Relaxed crystal structures

LaBiO4 (P2/c), relaxed in r2SCAN:
{"group": "P2/c", "cell": {"a": 5.491, "b": 5.8, "c": 5.667, "beta": 96.81}, "sites": [["La", "2e", 0, 0.2248, 0.25], ["Bi", "2f", 0.5, 0.6853, 0.25], ["O", "4g", 0.2712, 0.4419, 0.0009], ["O", "4g", 0.2473, 0.9153, 0.1019]]}

KBiO3 (Fd-3m), relaxed in r2SCAN:
{"group": "Fd-3m", "origin": 2, "cell": {"a": 10.986}, "sites": [["K", "16d", 0.5, 0.5, 0.5], ["Bi", "16c", 0, 0, 0], ["O", "48f", 0.3252, 0.125, 0.125]]}
